Relaxed structures from a DFT study of Ru(acac)3 adsorbed on hydroxylated α-Al2O3(0001), with 15.3 bridging OH per nm²

They can include metastable forms and reference structures, such as a clean host or a free molecule. Learned potentials proposed many of the starting structures, and made any amorphous part.

The free adsorbate (C15H21O6Ru, net moment 1 μB), relaxed in r2SCAN+rVV10:
43
C15H21O6Ru
Ru 0.038 -0.18 0.116
C -2.125 1.398 -3.192
C -1.203 1.339 -2.008
O -1.105 0.181 -1.478
C -0.546 2.5 -1.582
C 0.334 2.629 -0.501
C 0.951 3.965 -0.202
O 0.689 1.697 0.296
H -1.794 0.681 -3.945
H -2.168 2.391 -3.633
H -3.127 1.096 -2.882
H -0.741 3.397 -2.152
H 2.038 3.881 -0.267
H 0.715 4.252 0.825
H 0.609 4.741 -0.882
C -2.7 1.013 3.148
C -1.431 0.513 2.524
O -1.525 0.277 1.268
C -0.298 0.319 3.311
C 0.917 -0.25 2.892
C 2.006 -0.496 3.896
O 1.189 -0.618 1.709
H -2.582 1.232 4.207
H -3.029 1.912 2.623
H -3.484 0.265 3.019
H -0.386 0.561 4.361
H 2.88 0.1 3.626
H 2.308 -1.543 3.854
H 1.7 -0.245 4.909
C 2.806 -1.53 -2.822
C 1.658 -1.566 -1.857
O 1.578 -0.533 -1.103
C 0.812 -2.672 -1.824
C -0.226 -2.896 -0.901
C -0.971 -4.2 -0.925
O -0.593 -2.088 0.004
H 2.737 -0.626 -3.43
H 2.83 -2.404 -3.469
H 3.742 -1.468 -2.265
H 1.021 -3.468 -2.525
H -0.576 -4.888 -1.668
H -0.923 -4.661 0.062
H -2.024 -4.004 -1.136

A slab (Al49C15H42O90Ru, net moment 1 μB), relaxed in r2SCAN+rVV10 with the first 35 atoms held:
197
Lattice="12.5758 0 0 -6.2879 10.891 0 0 0 31" pbc="T T F"
Al 0.001 0 5
Al 8.085 1.556 5
Al 3.594 3.112 5
Al -0.897 4.668 5
Al 7.187 6.224 5
Al 2.696 7.78 5
Al -1.796 9.335 5
O 11.002 0.59 5.137
O 1.299 1.069 5.137
O 3.871 1.453 5.137
O 6.511 2.146 5.137
O 9.383 2.625 5.137
O -0.621 3.009 5.137
O 2.019 3.702 5.137
O 4.892 4.181 5.137
O 7.464 4.565 5.137
O -2.472 5.258 5.137
O 0.401 5.737 5.137
O 2.972 6.121 5.137
O 5.612 6.814 5.137
O -4.091 7.293 5.137
O -1.519 7.677 5.137
O 1.121 8.369 5.137
O 3.994 8.848 5.137
O 6.565 9.233 5.137
O -3.37 9.925 5.137
O -0.498 10.404 5.137
O 2.074 10.789 5.137
Al 5.391 1.038 6.002
Al 0.899 2.594 6.002
Al 8.984 4.149 6.002
Al 4.492 5.705 6.002
Al 0.001 7.261 6.002
Al -4.49 8.817 6.002
Al 3.594 10.373 6.002
Al 2.695 0.52 6.282
Al 10.781 2.074 6.281
Al 6.287 3.632 6.281
Al 1.798 5.187 6.281
Al -2.694 6.742 6.28
Al 5.39 8.299 6.282
Al 0.898 9.853 6.279
O 4.274 0.065 7.28
O 6.786 0.559 7.279
O 9.597 0.933 7.279
O -0.214 1.62 7.284
O 2.3 2.113 7.281
O 5.105 2.488 7.28
O 7.868 3.177 7.279
O 10.384 3.67 7.279
O 0.617 4.042 7.281
O 3.376 4.734 7.279
O 5.89 5.229 7.277
O 8.702 5.601 7.278
O -1.113 6.285 7.282
O 1.398 6.782 7.276
O 4.207 7.158 7.276
O 6.971 7.845 7.282
O -3.093 8.337 7.278
O -0.287 8.711 7.277
O 2.476 9.404 7.277
O 4.992 9.897 7.278
O -4.775 10.268 7.282
Al 8.084 1.557 8.145
Al 2.696 7.782 8.147
Al -1.799 9.333 8.147
Al 3.594 3.115 8.158
Al -0.892 4.661 8.153
Al 7.188 6.222 8.152
Al -6.287 10.889 8.156
Al 5.386 1.039 8.607
Al 0.904 2.59 8.616
Al 8.984 4.15 8.607
Al 4.488 5.712 8.613
Al -0.002 7.253 8.608
Al -4.5 8.816 8.614
Al 3.59 10.377 8.612
O 8.349 0.127 9.46
O 11.187 0.48 9.473
O 1.117 0.962 9.476
O 3.877 1.663 9.474
O 6.69 2.041 9.471
O 9.204 2.518 9.458
O -0.616 3.226 9.472
O 2.211 3.579 9.475
O 4.704 4.077 9.455
O 7.468 4.798 9.451
O -2.283 5.136 9.473
O 0.218 5.624 9.467
O 2.969 6.349 9.462
O 5.792 6.71 9.47
O 8.302 7.188 9.468
O -1.523 7.887 9.465
O 1.297 8.26 9.452
O 3.8 8.751 9.457
O 6.559 9.457 9.47
O -3.189 9.805 9.471
O -0.696 10.295 9.466
Al 2.704 0.512 10.393
Al 10.783 2.068 10.395
Al 6.293 3.663 10.378
Al 1.812 5.18 10.392
Al -2.694 6.721 10.388
Al 5.377 8.3 10.403
Al 0.886 9.852 10.365
Al 12.559 0.016 10.73
Al 8.076 1.585 10.705
Al 3.604 3.12 10.736
Al -0.906 4.677 10.726
Al 7.169 6.259 10.725
Al 2.658 7.809 10.713
Al -1.833 9.311 10.717
O 6.879 0.492 11.601
O 9.594 1.099 11.568
O -0.413 1.54 11.641
O 2.486 1.986 11.627
O 5.149 2.779 11.634
O 7.688 3.118 11.595
O -2.037 3.551 11.617
H 8.44 3.734 11.623
O 0.632 4.203 11.582
O 3.18 4.655 11.612
O 6.027 5.139 11.563
H 3.93 5.274 11.639
O 8.707 5.754 11.568
O -1.306 6.201 11.634
O 1.53 6.672 11.59
H -0.547 6.811 11.624
O 4.187 7.374 11.587
O 6.761 7.771 11.634
O -2.95 8.19 11.613
O -0.278 8.892 11.565
O 2.239 9.344 11.598
O 5.135 9.794 11.614
O -4.76 10.431 11.571
H 4.909 0.38 11.679
H 0.334 2.163 11.651
H 7.501 8.399 11.659
H 2.991 9.958 11.653
O -2.23 10.817 11.656
H 5.553 1.923 11.802
H 7.226 0.141 12.431
H -1.653 3.245 12.442
H 6.276 4.773 12.413
H -2.552 7.924 12.445
H 9.718 1.317 12.495
H 2.896 1.714 12.452
H 0.811 4.498 12.475
H 8.854 6.028 12.473
H 1.863 6.448 12.465
H 4.24 7.78 12.458
H -0.066 9.081 12.481
H 5.456 9.522 12.477
H -4.589 10.67 12.482
H 6.951 2.504 13.574
H 5.405 6.458 13.716
H 4.407 4.984 13.865
H -0.705 6.249 14.12
H 5.879 1.21 14.173
H -0.459 1.363 14.212
C 4.662 5.941 14.32
C 6.768 1.8 14.39
O 3.623 8.058 14.426
C 3.454 6.798 14.529
O 1.479 10.544 14.456
C 7.948 0.906 14.602
H 2.174 5.11 14.672
H 9.257 2.572 14.779
C 2.219 6.183 14.81
C 9.196 1.496 14.895
C -0.261 6.097 15.112
C 11.676 1.537 15.202
H -0.117 5.025 15.246
C 1.043 6.835 15.18
C 10.359 0.823 15.26
H 6.601 2.373 15.307
H -1.023 2.612 15.326
H 5.087 5.758 15.313
O 0.956 8.055 15.568
O 4.139 10.487 15.635
Ru 2.545 9.277 15.662
H -0.953 6.48 15.861
H -0.221 1.145 15.959
O 3.453 8.111 16.998
O 1.617 10.399 17.022
C 3.31 8.257 18.259
C 1.741 10.21 18.28
H 6.199 0.262 18.818
H 3.765 6.257 18.823
H 5.144 7.344 18.831
H 7.612 1.297 18.942
C 2.521 9.223 18.892
C 7.246 0.284 19.123
C 4.084 7.268 19.081
H 2.512 9.205 19.973
H 3.952 7.426 20.149
H 7.322 0.06 20.184

A slab (Al49C15H42O90Ru, net moment 1 μB), relaxed in r2SCAN+rVV10 with the first 35 atoms held:
197
Lattice="12.5758 0 0 -6.2879 10.891 0 0 0 31" pbc="T T F"
Al 0.001 0 5
Al 8.085 1.556 5
Al 3.594 3.112 5
Al -0.897 4.668 5
Al 7.187 6.224 5
Al 2.696 7.78 5
Al -1.796 9.335 5
O 11.002 0.59 5.137
O 1.299 1.069 5.137
O 3.871 1.453 5.137
O 6.511 2.146 5.137
O 9.383 2.625 5.137
O -0.621 3.009 5.137
O 2.019 3.702 5.137
O 4.892 4.181 5.137
O 7.464 4.565 5.137
O -2.472 5.258 5.137
O 0.401 5.737 5.137
O 2.972 6.121 5.137
O 5.612 6.814 5.137
O -4.091 7.293 5.137
O -1.519 7.677 5.137
O 1.121 8.369 5.137
O 3.994 8.848 5.137
O 6.565 9.233 5.137
O -3.37 9.925 5.137
O -0.498 10.404 5.137
O 2.074 10.789 5.137
Al 5.391 1.038 6.002
Al 0.899 2.594 6.002
Al 8.984 4.149 6.002
Al 4.492 5.705 6.002
Al 0.001 7.261 6.002
Al -4.49 8.817 6.002
Al 3.594 10.373 6.002
Al 2.695 0.52 6.281
Al 10.78 2.075 6.28
Al 6.288 3.631 6.282
Al 1.798 5.186 6.28
Al -2.694 6.742 6.28
Al 5.391 8.299 6.281
Al 0.899 9.855 6.28
O 4.274 0.066 7.282
O 6.788 0.559 7.278
O 9.597 0.933 7.278
O -0.216 1.621 7.278
O 2.298 2.115 7.276
O 5.106 2.489 7.281
O 7.868 3.178 7.282
O 10.381 3.671 7.278
O 0.615 4.045 7.276
O 3.378 4.733 7.28
O 5.892 5.227 7.279
O 8.7 5.601 7.28
O -1.115 6.289 7.279
O 1.399 6.783 7.278
O 4.21 7.156 7.279
O 6.97 7.845 7.282
O -3.092 8.339 7.279
O -0.283 8.712 7.277
O 2.479 9.4 7.28
O 4.993 9.894 7.278
O -4.775 10.267 7.279
Al 0.002 0 8.149
Al -0.897 4.665 8.148
Al -1.794 9.335 8.148
Al 8.084 1.554 8.152
Al 3.593 3.11 8.153
Al 7.188 6.223 8.152
Al 2.698 7.778 8.151
Al 5.384 1.04 8.614
Al 0.897 2.593 8.61
Al 8.979 4.149 8.612
Al 4.491 5.704 8.611
Al 0 7.262 8.608
Al -4.493 8.82 8.612
Al 3.59 10.373 8.61
O 8.36 0.12 9.464
O 11.185 0.478 9.463
O 1.112 0.964 9.463
O 3.865 1.676 9.468
O 6.694 2.034 9.471
O 9.195 2.52 9.465
O -0.624 3.232 9.457
O 2.205 3.59 9.459
O 4.708 4.076 9.468
O 7.463 4.789 9.468
O -2.289 5.144 9.471
O 0.212 5.631 9.46
O 2.972 6.345 9.461
O 5.797 6.701 9.472
O 8.299 7.189 9.466
O -1.518 7.901 9.46
O 1.305 8.257 9.468
O 3.807 8.744 9.466
O 6.566 9.456 9.468
O -3.192 9.814 9.476
O -0.683 10.299 9.463
Al 2.691 0.521 10.405
Al 10.78 2.074 10.381
Al 6.288 3.629 10.393
Al 1.795 5.181 10.377
Al -2.692 6.741 10.379
Al 5.391 8.299 10.387
Al 0.902 9.853 10.387
Al 12.55 0.023 10.717
Al 8.064 1.577 10.725
Al 3.57 3.127 10.726
Al -0.914 4.682 10.72
Al 7.166 6.244 10.724
Al 2.673 7.797 10.722
Al -1.815 9.358 10.714
O 6.941 0.442 11.612
O 9.606 1.099 11.564
O -0.427 1.545 11.619
O 2.438 2.009 11.61
H 0.328 2.159 11.647
O 5.113 2.657 11.569
O 7.665 3.098 11.631
O -2.038 3.553 11.611
O 0.627 4.212 11.558
O 3.172 4.659 11.613
O 6.046 5.113 11.623
H 3.923 5.276 11.612
O 8.709 5.771 11.576
O -1.311 6.213 11.623
O 1.542 6.666 11.599
H -0.551 6.821 11.635
O 4.218 7.322 11.567
O 6.769 7.769 11.633
O -2.934 8.218 11.603
H 7.517 8.391 11.643
O -0.278 8.88 11.572
O 2.274 9.318 11.631
O 5.137 9.78 11.607
H 3.028 9.932 11.649
O -4.784 10.46 11.599
O -2.215 10.875 11.622
H 4.813 0.614 11.655
H 8.422 3.708 11.655
H 7.342 0.162 12.439
H -1.626 3.237 12.42
H 6.46 4.803 12.433
H 1.913 6.345 12.424
H -2.514 7.922 12.414
H 5.532 9.513 12.44
H 9.79 1.341 12.472
H 2.724 1.788 12.501
H 5.261 2.879 12.489
H 0.822 4.429 12.473
H 8.851 6.068 12.475
H 4.383 7.594 12.468
H -0.119 9.172 12.469
H -4.689 10.849 12.471
H -2.961 10.022 13.626
H -1.481 5.287 13.714
H 4.122 5.487 13.825
H -4.309 8.908 13.884
H 3.015 6.796 14.315
H 0.798 6.118 14.41
C -3.559 9.525 14.389
C 3.447 5.838 14.608
H -2.138 3.917 14.668
C -1.427 4.742 14.66
C 1.048 5.113 14.729
O 2.095 0.848 14.912
C -0.041 4.234 14.929
C 2.398 4.8 14.871
H -2.935 8.854 14.985
O 2.864 3.66 15.238
O 0.054 3.033 15.324
C -4.219 10.525 15.29
H -1.698 5.435 15.463
H 4.034 5.978 15.519
Ru 1.722 2.353 16.235
C -4.853 10.039 16.451
H -4.837 8.966 16.586
O 3.376 1.69 17.125
O 0.631 1.169 17.412
C -5.569 10.78 17.381
O 1.368 3.808 17.553
H 5.902 1.715 17.863
C 3.866 2.249 18.163
H 6.369 9.009 18.442
H 5.178 10.326 18.363
C 2.145 4.04 18.538
C 6.239 10.088 18.468
C 5.147 1.633 18.647
H 4.99 0.569 18.829
C 3.32 3.343 18.847
H 1.598 6.08 18.808
C 1.704 5.178 19.413
H -6.018 10.474 19.438
H 5.517 2.106 19.554
H 3.864 3.683 19.717
H 0.719 4.953 19.827
H 2.4 5.368 20.227

A slab (Al49C15H42O90Ru, net moment 1 μB), relaxed in r2SCAN+rVV10 with the first 35 atoms held:
197
Lattice="12.5758 0 0 -6.2879 10.891 0 0 0 31" pbc="T T F"
Al 0.001 0 5
Al 8.085 1.556 5
Al 3.594 3.112 5
Al -0.897 4.668 5
Al 7.187 6.224 5
Al 2.696 7.78 5
Al -1.796 9.335 5
O 11.002 0.59 5.137
O 1.299 1.069 5.137
O 3.871 1.453 5.137
O 6.511 2.146 5.137
O 9.383 2.625 5.137
O -0.621 3.009 5.137
O 2.019 3.702 5.137
O 4.892 4.181 5.137
O 7.464 4.565 5.137
O -2.472 5.258 5.137
O 0.401 5.737 5.137
O 2.972 6.121 5.137
O 5.612 6.814 5.137
O -4.091 7.293 5.137
O -1.519 7.677 5.137
O 1.121 8.369 5.137
O 3.994 8.848 5.137
O 6.565 9.233 5.137
O -3.37 9.925 5.137
O -0.498 10.404 5.137
O 2.074 10.789 5.137
Al 5.391 1.038 6.002
Al 0.899 2.594 6.002
Al 8.984 4.149 6.002
Al 4.492 5.705 6.002
Al 0.001 7.261 6.002
Al -4.49 8.817 6.002
Al 3.594 10.373 6.002
Al 2.695 0.52 6.282
Al 10.78 2.074 6.281
Al 6.289 3.631 6.281
Al 1.798 5.187 6.281
Al -2.694 6.743 6.28
Al 5.39 8.299 6.281
Al 0.899 9.855 6.281
O 4.274 0.066 7.284
O 6.787 0.559 7.278
O 9.596 0.933 7.277
O -0.214 1.622 7.277
O 2.299 2.116 7.28
O 5.106 2.489 7.281
O 7.868 3.177 7.282
O 10.382 3.671 7.277
O 0.618 4.046 7.278
O 3.377 4.733 7.284
O 5.89 5.226 7.277
O 8.7 5.601 7.277
O -1.113 6.288 7.28
O 1.4 6.783 7.281
O 4.207 7.155 7.28
O 6.97 7.845 7.278
O -3.091 8.34 7.279
O -0.282 8.713 7.28
O 2.478 9.4 7.28
O 4.991 9.894 7.275
O -4.774 10.268 7.279
Al -0.001 0 8.149
Al -0.894 4.664 8.148
Al 7.187 6.223 8.146
Al 8.084 1.553 8.153
Al 3.594 3.11 8.156
Al 2.697 7.78 8.154
Al -1.794 9.334 8.151
Al 5.386 1.039 8.614
Al 0.898 2.592 8.613
Al 8.982 4.147 8.609
Al 4.488 5.706 8.612
Al 0.002 7.262 8.61
Al -4.496 8.822 8.61
Al 3.591 10.376 8.611
O 8.357 0.118 9.461
O 11.189 0.484 9.453
O 1.116 0.964 9.466
O 3.867 1.676 9.472
O 6.694 2.031 9.47
O 9.196 2.518 9.465
O -0.62 3.235 9.456
O 2.203 3.588 9.478
O 4.704 4.077 9.47
O 7.464 4.791 9.462
O -2.289 5.148 9.465
O 0.216 5.634 9.468
O 2.971 6.343 9.471
O 5.794 6.7 9.465
O 8.301 7.191 9.46
O -1.516 7.901 9.462
O 1.304 8.255 9.476
O 3.803 8.742 9.463
O 6.559 9.456 9.459
O -3.19 9.811 9.478
O -0.683 10.3 9.468
Al 2.69 0.515 10.405
Al 10.782 2.073 10.39
Al 6.289 3.63 10.379
Al 1.798 5.184 10.391
Al -2.691 6.742 10.373
Al 5.384 8.3 10.389
Al 0.903 9.854 10.39
Al 12.55 0.021 10.715
Al 8.073 1.573 10.728
Al 3.572 3.127 10.731
Al -0.919 4.685 10.714
Al 7.163 6.249 10.711
Al 2.676 7.798 10.728
Al -1.814 9.36 10.719
O 6.95 0.445 11.623
O 9.611 1.108 11.56
O -0.421 1.542 11.619
O 2.45 1.998 11.629
O 5.119 2.658 11.571
O 7.664 3.109 11.61
O -2.038 3.558 11.594
H 8.424 3.718 11.62
O 0.621 4.215 11.572
O 3.176 4.652 11.642
O 6.048 5.116 11.618
O 8.704 5.78 11.574
O -1.314 6.207 11.631
O 1.557 6.663 11.628
H -0.556 6.816 11.647
O 4.215 7.327 11.58
O 6.76 7.775 11.603
O -2.914 8.213 11.621
H 7.487 8.421 11.612
O -0.274 8.885 11.578
O 2.278 9.322 11.635
O 5.113 9.793 11.578
H 3.038 9.931 11.637
O -4.781 10.438 11.581
O -2.215 10.876 11.632
H 4.823 0.603 11.653
H 0.334 2.152 11.658
H 3.931 5.266 11.657
H 7.367 0.161 12.441
H 2.84 1.677 12.446
H -1.616 3.257 12.405
H 6.481 4.806 12.417
H 1.989 6.354 12.428
H -2.438 7.89 12.391
H 9.843 1.194 12.489
H 5.282 2.921 12.476
H 0.735 4.505 12.476
H 8.851 6.134 12.45
H 4.411 7.622 12.473
H -0.131 9.196 12.472
H 5.412 9.604 12.471
H -4.732 10.71 12.501
H -4.14 8.69 13.576
H 8.534 2.923 13.699
H 2.053 3.594 14.139
H 9.327 4.471 14.06
H 7.697 7.159 14.12
H 2.337 8.235 14.162
C -4.741 8.214 14.349
C 9.177 3.448 14.403
O 6.565 10.19 14.414
O 10.437 1.462 14.504
C 6.53 8.918 14.513
C 10.476 2.734 14.596
H 5.402 7.116 14.567
H -0.998 4.547 14.672
C -0.933 3.479 14.839
C 5.355 8.181 14.758
H 3.12 6.82 14.895
C 2.888 7.874 15.04
C 1.534 3.827 15.076
H 1.273 4.886 15.065
C 0.315 2.961 15.186
C 4.129 8.705 15.168
H -4.215 8.312 15.305
H 8.679 3.467 15.378
O 0.537 1.767 15.599
O 3.942 9.88 15.649
Ru 11.677 0.378 15.694
H 2.222 3.621 15.896
H 2.248 8.006 15.913
O 6.484 10.233 17.002
O 10.679 1.402 17.081
C 10.915 1.284 18.331
C 6.413 10.418 18.264
H -4.202 9.746 18.741
C 11.853 0.427 18.918
H 10.235 3.215 18.912
H 7.135 8.506 18.858
H 9.017 1.955 19.022
C -5.228 9.557 19.063
C 10.072 2.174 19.198
H 11.922 0.456 19.996
H -5.31 9.74 20.132
H 10.294 2.051 20.256

A slab (Al49C15H42O90Ru, net moment 1 μB), relaxed in r2SCAN+rVV10 with the first 35 atoms held:
197
Lattice="12.5758 0 0 -6.2879 10.891 0 0 0 31" pbc="T T F"
Al 0.001 0 5
Al 8.085 1.556 5
Al 3.594 3.112 5
Al -0.897 4.668 5
Al 7.187 6.224 5
Al 2.696 7.78 5
Al -1.796 9.335 5
O 11.002 0.59 5.137
O 1.299 1.069 5.137
O 3.871 1.453 5.137
O 6.511 2.146 5.137
O 9.383 2.625 5.137
O -0.621 3.009 5.137
O 2.019 3.702 5.137
O 4.892 4.181 5.137
O 7.464 4.565 5.137
O -2.472 5.258 5.137
O 0.401 5.737 5.137
O 2.972 6.121 5.137
O 5.612 6.814 5.137
O -4.091 7.293 5.137
O -1.519 7.677 5.137
O 1.121 8.369 5.137
O 3.994 8.848 5.137
O 6.565 9.233 5.137
O -3.37 9.925 5.137
O -0.498 10.404 5.137
O 2.074 10.789 5.137
Al 5.391 1.038 6.002
Al 0.899 2.594 6.002
Al 8.984 4.149 6.002
Al 4.492 5.705 6.002
Al 0.001 7.261 6.002
Al -4.49 8.817 6.002
Al 3.594 10.373 6.002
Al 2.696 0.519 6.281
Al 10.78 2.074 6.281
Al 6.289 3.631 6.281
Al 1.797 5.187 6.28
Al -2.694 6.743 6.281
Al 5.39 8.299 6.281
Al 0.899 9.854 6.28
O 4.275 0.066 7.281
O 6.788 0.559 7.278
O 9.599 0.934 7.278
O -0.215 1.621 7.282
O 2.298 2.115 7.278
O 5.107 2.489 7.279
O 7.869 3.176 7.283
O 10.382 3.67 7.28
O 0.615 4.043 7.278
O 3.377 4.732 7.279
O 5.891 5.227 7.279
O 8.7 5.6 7.28
O -1.116 6.288 7.28
O 1.399 6.781 7.276
O 4.208 7.155 7.278
O 6.969 7.845 7.283
O -3.093 8.338 7.279
O -0.286 8.711 7.277
O 2.479 9.401 7.276
O 4.993 9.895 7.277
O -4.775 10.268 7.281
Al 3.595 3.11 8.148
Al 2.696 7.78 8.146
Al 8.088 1.552 8.152
Al -0.896 4.666 8.15
Al 7.188 6.222 8.152
Al -1.796 9.333 8.154
Al -6.287 10.89 8.153
Al 5.388 1.036 8.611
Al 0.896 2.593 8.611
Al 8.981 4.148 8.613
Al 4.488 5.707 8.61
Al -0.004 7.261 8.609
Al -4.495 8.819 8.614
Al 3.593 10.373 8.611
O 8.361 0.12 9.456
O 11.188 0.479 9.469
O 1.113 0.965 9.469
O 3.87 1.677 9.464
O 6.694 2.032 9.473
O 9.197 2.519 9.471
O -0.623 3.231 9.467
O 2.202 3.589 9.467
O 4.707 4.077 9.463
O 7.464 4.788 9.466
O -2.291 5.144 9.472
O 0.211 5.628 9.46
O 2.97 6.342 9.462
O 5.791 6.7 9.477
O 8.297 7.189 9.468
O -1.522 7.899 9.465
O 1.303 8.258 9.453
O 3.808 8.743 9.459
O 6.562 9.455 9.469
O -3.187 9.812 9.471
O -0.687 10.296 9.465
Al 2.697 0.518 10.386
Al 10.781 2.073 10.391
Al 6.291 3.628 10.382
Al 1.795 5.186 10.387
Al -2.695 6.743 10.387
Al 5.384 8.297 10.397
Al 0.899 9.847 10.383
Al 12.555 0.02 10.726
Al 8.066 1.562 10.725
Al 3.571 3.134 10.715
Al -0.919 4.686 10.719
Al 7.164 6.247 10.722
Al 2.666 7.795 10.711
Al -1.813 9.356 10.73
O 6.946 0.427 11.6
H 4.832 0.599 11.638
O 9.609 1.098 11.566
O -0.42 1.543 11.633
O 2.452 2.002 11.615
O 5.11 2.662 11.574
O 7.668 3.091 11.632
O -2.042 3.559 11.618
O 0.622 4.211 11.572
O 3.172 4.655 11.622
O 6.049 5.104 11.614
H 3.906 5.293 11.635
O 8.704 5.772 11.579
O -1.313 6.216 11.621
O 1.526 6.669 11.576
H -0.562 6.837 11.62
O 4.197 7.342 11.587
O 6.761 7.763 11.635
O -2.941 8.224 11.616
O -0.276 8.881 11.576
O 2.27 9.314 11.61
O 5.139 9.783 11.613
O -4.766 10.436 11.57
O -2.216 10.883 11.629
H 0.333 2.157 11.654
H 8.428 3.698 11.653
H 7.51 8.383 11.655
H 3.021 9.929 11.651
H 7.309 0.079 12.42
H 2.866 1.7 12.426
H -1.641 3.254 12.435
H 6.475 4.817 12.425
H -2.537 7.957 12.445
H 9.783 1.296 12.486
H 5.239 2.978 12.467
H 0.805 4.5 12.466
H 8.849 6.08 12.473
H 1.824 6.443 12.463
H 4.261 7.728 12.463
H -0.083 9.107 12.489
H 5.506 9.512 12.457
H -4.599 10.689 12.477
H 6.941 2.14 13.606
H 4.375 5.098 13.814
H -0.948 5.666 13.776
H 5.645 0.971 13.913
H 5.229 6.646 14.024
C 6.458 1.527 14.376
H 2.125 4.83 14.443
C 4.49 5.971 14.454
H -0.151 4.368 14.695
C -0.46 5.414 14.726
C 2.003 5.876 14.693
C 3.177 6.66 14.675
O 1.078 10.248 14.664
O 3.216 7.919 14.844
C 0.707 6.331 14.935
C 7.448 0.583 14.992
H 6.07 2.192 15.15
O 0.393 7.518 15.313
H 4.854 5.65 15.436
H -1.187 5.56 15.526
C 8.423 1.13 15.853
H 8.441 2.21 15.924
Ru 1.773 8.818 15.956
C 9.38 0.434 16.578
O 3.153 10.048 16.71
H 11.43 0.896 16.882
O 0.38 9.639 17.118
H 10.341 2.254 17.238
C 10.462 1.175 17.305
O 2.359 7.466 17.297
C 0.105 9.189 18.282
H 10.472 0.869 18.353
C 1.802 7.347 18.439
H -1.923 9.823 18.364
H 2.315 5.306 18.756
C 0.744 8.124 18.927
H 5.509 0.084 19.03
C -1.018 9.912 18.968
C 2.38 6.255 19.293
H 3.439 6.454 19.464
H 0.386 7.88 19.918
H -1.21 9.525 19.966
H 1.871 6.165 20.25

The free adsorbate (C15H21O6Ru, net moment 1 μB), relaxed in r2SCAN+rVV10:
43
C15H21O6Ru
Ru 0.001 0.002 -0.217
C 1.591 -1.953 3.212
C 0.791 -0.993 2.38
O 0.934 -1.146 1.121
C -0.018 -0.039 3.009
C -0.82 0.931 2.395
C -1.629 1.87 3.242
O -0.949 1.116 1.138
H 2.651 -1.83 2.984
H 1.323 -2.977 2.942
H 1.433 -1.808 4.278
H -0.023 -0.052 4.09
H -2.687 1.752 2.999
H -1.36 2.9 3.001
H -1.483 1.698 4.306
C 2.718 3.278 -0.244
C 1.512 2.455 -0.589
O 1.547 1.26 -0.127
C 0.497 3.001 -1.371
C -0.627 2.318 -1.868
C -1.569 3.021 -2.803
O -0.924 1.11 -1.62
H 3.609 2.801 -0.656
H 2.646 4.295 -0.623
H 2.841 3.299 0.841
H 0.625 4.026 -1.689
H -2.562 3.054 -2.351
H -1.657 2.446 -3.726
H -1.244 4.032 -3.034
C -2.714 -3.272 -0.364
C -1.505 -2.439 -0.673
O -1.546 -1.257 -0.179
C -0.481 -2.965 -1.457
C 0.649 -2.268 -1.922
C 1.602 -2.946 -2.864
O 0.943 -1.068 -1.638
H -2.85 -3.322 0.718
H -2.637 -4.278 -0.769
H -3.601 -2.785 -0.774
H -0.604 -3.981 -1.805
H 1.279 -3.95 -3.129
H 1.704 -2.345 -3.769
H 2.589 -2.994 -2.4
